Relaxed crystal structures

LiLuSi2N4 (Pc), relaxed in r2SCAN:
{"group": "Pn", "cell": {"a": 4.99, "b": 5.227, "c": 6.799, "beta": 90.05}, "sites": [["Lu", "2a", 0.985, 0.8202, 0.623], ["Li", "2a", 0.4933, 0.6613, 0.3749], ["Si", "2a", 1.0048, 0.8065, 0.1274], ["Si", "2a", 0.5045, 0.6795, 0.8761], ["N", "2a", 0.3503, 0.781, 0.0917], ["N", "2a", 0.8463, 0.7037, 0.9163], ["N", "2a", 0.4353, 0.865, 0.6652], ["N", "2a", 0.91, 0.634, 0.3338]]}

LiLuSi2N4 (I-4), relaxed in r2SCAN:
{"group": "I-4", "cell": {"a": 4.921, "c": 7.117}, "sites": [["Lu", "2a", 0, 0, 0], ["Li", "2c", 0, 0.5, 0.25], ["Si", "2b", 0, 0, 0.5], ["Si", "2d", 0, 0.5, 0.75], ["N", "8g", 0.3269, 0.2578, 0.1326]]}

LiLuSi2N4 (P21), relaxed in r2SCAN:
{"group": "P2_1", "cell": {"a": 6.774, "b": 5.076, "c": 5.147, "beta": 90.16}, "sites": [["Lu", "2a", 0.6524, 0.985, 0.0742], ["Li", "2a", 0.9081, 0.9839, 0.585], ["Si", "2a", 0.1238, -0.013, 0.083], ["Si", "2a", 0.3724, -0.0021, 0.5576], ["N", "2a", 0.0689, 0.3162, 0.054], ["N", "2a", 0.4067, 0.3394, 0.5286], ["N", "2a", 0.6533, 0.4385, 0.1015], ["N", "2a", 0.83, 0.3877, 0.6075]]}

NaGaSi2N4 (Pc), relaxed in r2SCAN:
{"group": "Pn", "cell": {"a": 5.032, "b": 5.281, "c": 6.433, "beta": 89.73}, "sites": [["Na", "2a", 0.985, 0.8322, 0.623], ["Ga", "2a", 0.4982, 0.6617, 0.3763], ["Si", "2a", 0.9985, 0.8118, 0.1248], ["Si", "2a", 0.4993, 0.6704, 0.8742], ["N", "2a", 0.3405, 0.7623, 0.1056], ["N", "2a", 0.8396, 0.6684, 0.9182], ["N", "2a", 0.4415, 0.8604, 0.6468], ["N", "2a", 0.8803, 0.6345, 0.3315]]}

CaMgSi2N4 (Pc), relaxed in r2SCAN:
{"group": "Pn", "cell": {"a": 5.096, "b": 5.287, "c": 6.86, "beta": 89.93}, "sites": [["Ca", "2a", 0.985, 0.8201, 0.623], ["Mg", "2a", 0.4983, 0.6634, 0.3783], ["Si", "2a", 0.008, 0.8048, 0.1261], ["Si", "2a", 0.5075, 0.6786, 0.8755], ["N", "2a", 0.3454, 0.7585, 0.0927], ["N", "2a", 0.8416, 0.6933, 0.9247], ["N", "2a", 0.4555, 0.8666, 0.6617], ["N", "2a", 0.9063, 0.6297, 0.3259]]}
